Relaxed structures: In0.25Ga0.75As0.125Sb0.875/In0.125Al0.625Ga0.25As0.1875Sb0.8125 on GaSb(001)

Each layer is strained to the substrate's lattice, and an alloy is one quasirandom cell.

Bulk In0.125Al0.625Ga0.25As0.1875Sb0.8125, strained in its (001) plane (10 Al, 3 As, 4 Ga, 2 In and 13 Sb atoms), relaxed in r2SCAN+rVV10:
32
Lattice="8.6394 0 0 0 8.6394 0 0 0 12.1942" pbc="T T T"
Ga 8.625 0.094 0.639
Al 8.549 4.233 0.732
Al 4.314 8.636 0.707
Al 4.409 4.329 0.817
Sb 2.126 4.305 2.228
As 6.512 4.388 2.151
Sb 6.498 8.573 2.188
Sb 2.126 0.017 2.256
In 6.499 2.262 3.711
Al 6.521 6.355 3.675
Al 2.134 2.194 3.815
Al 2.127 6.445 3.797
Sb 4.27 2.281 5.342
Sb 4.363 6.352 5.26
Sb 0.041 2.187 5.426
Sb 8.605 6.44 5.352
In 4.326 8.632 6.878
Ga 8.628 8.622 6.864
Al 4.43 4.318 6.999
Ga 8.567 4.329 6.967
Sb 2.144 4.312 8.429
As 6.515 4.296 8.42
Sb 2.055 0.02 8.501
Sb 6.581 0.017 8.488
Al 6.509 6.361 9.834
Al 6.595 2.273 9.929
Ga 2.038 2.203 10.03
Al 2.139 6.455 9.958
Sb 4.34 2.199 11.414
As 8.598 2.21 11.449
Sb 4.352 6.445 11.402
Sb 8.612 6.448 11.445

A superlattice of the two layers (16 Al, 7 As, 23 Ga, 9 In and 41 Sb atoms), relaxed in r2SCAN:
96
Lattice="8.6394 0 0 0 8.6394 0 0 0 36.9108" pbc="T T T"
Ga 4.299 4.33 0.825
In 0.025 4.358 0.827
In 8.604 8.595 0.819
Ga 4.332 8.626 0.876
Sb 6.394 4.318 2.415
Sb 2.251 4.331 2.465
Sb 2.21 8.629 2.463
Sb 6.409 8.638 2.52
Ga 2.11 2.172 3.992
Ga 6.537 2.211 4.003
Ga 6.429 6.429 3.984
Ga 2.202 6.473 3.974
As 0.003 2.268 5.374
Sb 0.007 6.374 5.428
Sb 4.323 2.168 5.485
Sb 4.303 6.451 5.555
In 8.608 0.11 6.908
Ga 4.335 0.018 6.986
Ga 0.061 4.205 6.971
Ga 4.23 4.275 7.061
As 2.147 4.201 8.41
Sb 2.239 0.095 8.511
Sb 6.462 4.293 8.511
Sb 6.385 0.009 8.601
Ga 2.214 2.277 9.977
In 2.198 6.347 9.97
Ga 6.42 2.181 10.088
Ga 6.413 6.448 10.074
Sb 0.026 2.185 11.442
Sb 8.563 6.463 11.538
Sb 4.292 2.21 11.656
Sb 4.366 6.446 11.763
In 0.028 0.034 13.184
Ga 4.303 0.054 13.224
In 8.61 4.292 13.224
Ga 4.339 4.279 13.299
Sb 6.416 0.053 14.817
Sb 2.233 0.037 14.873
Sb 2.213 4.29 14.852
Sb 6.418 4.283 14.91
Ga 2.191 6.466 16.317
Ga 6.449 6.517 16.312
Ga 6.545 2.136 16.45
Ga 2.094 2.183 16.453
Sb 0.003 6.493 17.788
Sb 4.329 2.175 17.929
As 8.628 2.161 17.86
Sb 4.317 6.476 17.871
Ga 0.029 0.075 19.26
Al 8.556 4.247 19.274
Al 4.421 4.344 19.448
Al 4.286 8.628 19.399
As 6.542 4.399 20.74
Sb 2.114 4.317 20.819
Sb 6.523 8.56 20.792
Sb 2.116 0.012 20.932
In 6.518 2.263 22.299
Al 6.539 6.351 22.281
Al 2.13 2.218 22.43
Al 2.126 6.429 22.428
Sb 4.283 2.292 23.933
Sb 4.376 6.348 23.865
Sb 0.042 2.193 24.036
Sb 8.606 6.438 23.969
In 4.336 8.638 25.475
Ga 8.633 8.625 25.47
Al 4.439 4.318 25.604
Ga 8.565 4.329 25.572
Sb 2.144 4.314 27.023
As 6.523 4.298 27.019
Sb 2.059 0.023 27.102
Sb 6.591 0.02 27.093
Al 6.526 6.355 28.431
Al 6.609 2.282 28.526
Ga 2.033 2.21 28.625
Al 2.132 6.453 28.555
Sb 4.347 2.21 29.976
Sb 4.36 6.434 29.968
As 8.601 2.227 30.066
Sb 8.615 6.438 30.065
Al 4.333 0 31.427
Ga 8.62 0.1 31.431
Al 8.559 4.235 31.582
Al 4.415 4.326 31.578
Sb 2.169 0.019 32.969
As 6.47 4.381 32.963
Sb 6.469 8.581 32.956
Sb 2.186 4.299 33.05
In 6.429 2.246 34.522
Al 6.445 6.372 34.454
Al 2.191 6.497 34.546
Al 2.21 2.137 34.581
Sb 8.611 6.467 35.955
Sb 0.069 2.163 36.079
Sb 4.341 6.484 36.156
Sb 4.255 2.149 36.261
